Relaxed crystal structures

EuMg2Au4 (I4/mmm), relaxed in r2SCAN:
{"group": "I4/mmm", "cell": {"a": 7.073, "c": 5.609}, "sites": [["Eu", "2a", 0, 0, 0], ["Mg", "4d", 0, 0.5, 0.25], ["Au", "8h", 0.3018, 0.3018, 0]]}

BaMg2Au4 (I4/mmm), relaxed in r2SCAN:
{"group": "I4/mmm", "cell": {"a": 7.248, "c": 5.759}, "sites": [["Ba", "2a", 0, 0, 0], ["Mg", "4d", 0, 0.5, 0.25], ["Au", "8h", 0.3056, 0.3056, 0]]}

Ba4MgAu5 (P21/m), relaxed in r2SCAN:
{"group": "P2_1/m", "cell": {"a": 8.873, "b": 4.762, "c": 14.964, "beta": 98.29}, "sites": [["Ba", "2e", 0.0344, 0.75, 0.1513], ["Ba", "2e", 0.5468, 0.75, 0.1576], ["Ba", "2e", 0.1016, 0.25, 0.4028], ["Ba", "2e", 0.6019, 0.25, 0.404], ["Mg", "2e", 0.2733, 0.25, 0.0451], ["Au", "2e", 0.7518, 0.25, 0.0398], ["Au", "2e", 0.308, 0.25, 0.2275], ["Au", "2e", 0.811, 0.25, 0.2329], ["Au", "2e", 0.3386, 0.75, 0.3505], ["Au", "2e", 0.84, 0.75, 0.3549]]}

Ba7Mg2Au10 (Immm), relaxed in r2SCAN:
{"group": "Immm", "cell": {"a": 4.456, "b": 4.679, "c": 54.778}, "sites": [["Ba", "2a", 0, 0, 0], ["Ba", "4j", 0.5, 0, 0.4292], ["Ba", "4j", 0.5, 0, 0.1235], ["Ba", "4i", 0, 0, 0.3083], ["Mg", "4j", 0.5, 0, 0.2504], ["Au", "4i", 0, 0, 0.4745], ["Au", "4j", 0.5, 0, 0.0578], ["Au", "4j", 0.5, 0, 0.3627], ["Au", "4i", 0, 0, 0.1699], ["Au", "4i", 0, 0, 0.2217]]}

Ra3MgAu5 (Pmmn), relaxed in r2SCAN:
{"group": "Pmmn", "origin": 2, "cell": {"a": 4.505, "b": 4.763, "c": 25.625}, "sites": [["Ra", "2a", 0.25, 0.25, 0.8736], ["Ra", "2b", 0.25, 0.75, 0.7142], ["Ra", "2a", 0.25, 0.25, 0.5584], ["Mg", "2b", 0.25, 0.75, 0.0008], ["Au", "2a", 0.25, 0.25, 0.0595], ["Au", "2a", 0.25, 0.25, 0.1712], ["Au", "2b", 0.25, 0.75, 0.2318], ["Au", "2b", 0.25, 0.75, 0.3419], ["Au", "2a", 0.25, 0.25, 0.4109]]}

Ba3MgAu5 (P63/mcm), relaxed in r2SCAN:
{"group": "P6_3/mcm", "cell": {"a": 9.522, "c": 6.541}, "sites": [["Ba", "6g", 0.6197, 0, 0.25], ["Mg", "2b", 0, 0, 0], ["Au", "6g", 0.2484, 0, 0.25], ["Au", "4d", "1/3", "2/3", 0]]}

Ba3MgAu5 (Pnma), relaxed in r2SCAN:
{"group": "Pnma", "cell": {"a": 8.432, "b": 14.857, "c": 8.195}, "sites": [["Ba", "4c", 0.0144, 0.25, 0.7077], ["Ba", "8d", 0.0058, 0.5589, 0.7351], ["Mg", "4c", 0.1913, 0.25, 0.1116], ["Au", "4c", 0.8524, 0.25, 0.1025], ["Au", "8d", 0.2296, 0.5891, 0.0747], ["Au", "8d", 0.7642, 0.5969, 0.0699]]}
